Relaxed structures from a DFT study of these cases:
- an antiparallel bilayer of ZrSe2 in AbC AcB stacking; sites lettered from the bottom, anions in capitals
- an antiparallel bilayer of ZrSe2 midway between AbC AcB and AbC BaC stacking; sites lettered from the bottom, anions in capitals

They can include metastable forms, forms that only their symmetry keeps from distorting, and reference structures, such as a clean host or a free molecule. Many lattices were held, and may come from another functional.

A free-standing sheet (4 Se and 2 Zr atoms), relaxed in r2SCAN+rVV10:
6
Lattice="3.2835 -1.8957 0 3.2835 1.8957 0 0 0 24" pbc="T T F"
Se 0 0 7.28
Zr 2.189 0 8.849
Se 4.378 0 10.418
Se 0 0 13.582
Zr 4.378 0 15.152
Se 2.189 0 16.72

A free-standing sheet (4 Se and 2 Zr atoms), relaxed in r2SCAN+rVV10 with the layers' lateral shift held:
6
Lattice="3.2835 -1.8957 0 3.2835 1.8957 0 0 0 24" pbc="T T F"
Se 0 0 7.238
Zr 2.19 0 8.807
Se 4.378 0 10.376
Se 1.094 0 13.624
Zr 5.473 0 15.193
Se 3.283 0 16.762

A free-standing sheet (4 Se and 2 Zr atoms), relaxed in rev-vdW-DF2:
6
Lattice="3.2635 -1.8842 0 3.2635 1.8842 0 0 0 24" pbc="T T F"
Se 0 0 7.283
Zr 2.176 0 8.874
Se 4.351 0 10.467
Se 0 0 13.533
Zr 4.351 0 15.127
Se 2.176 0 16.717

A free-standing sheet (4 Se and 2 Zr atoms), relaxed in rev-vdW-DF2 with the layers' lateral shift held:
6
Lattice="3.2635 -1.8842 0 3.2635 1.8842 0 0 0 24" pbc="T T F"
Se 0 0 7.241
Zr 2.176 0 8.833
Se 4.351 0 10.425
Se 1.087 0 13.575
Zr 5.44 0 15.167
Se 3.263 0 16.759

A free-standing sheet (2 Se and 1 Zr atoms), relaxed in LDA with the lattice free:
3
Lattice="3.2124 -1.8547 0 3.2124 1.8547 0 0 0 18" pbc="T T F"
Se 0 0 7.426
Zr 2.142 0 9
Se 4.283 0 10.574

A free-standing sheet (4 Se and 2 Zr atoms), relaxed in LDA:
6
Lattice="3.2124 -1.8547 0 3.2124 1.8547 0 0 0 24" pbc="T T F"
Se 0 0 7.382
Zr 2.142 0 8.957
Se 4.283 0 10.537
Se 0 0 13.463
Zr 4.283 0 15.044
Se 2.142 0 16.617

A free-standing sheet (4 Se and 2 Zr atoms), relaxed in LDA with the layers' lateral shift held:
6
Lattice="3.2124 -1.8547 0 3.2124 1.8547 0 0 0 24" pbc="T T F"
Se 6.424 0 7.343
Zr 2.144 0 8.918
Se 4.282 0 10.497
Se 1.07 0 13.503
Zr 5.356 0 15.082
Se 3.211 0 16.657
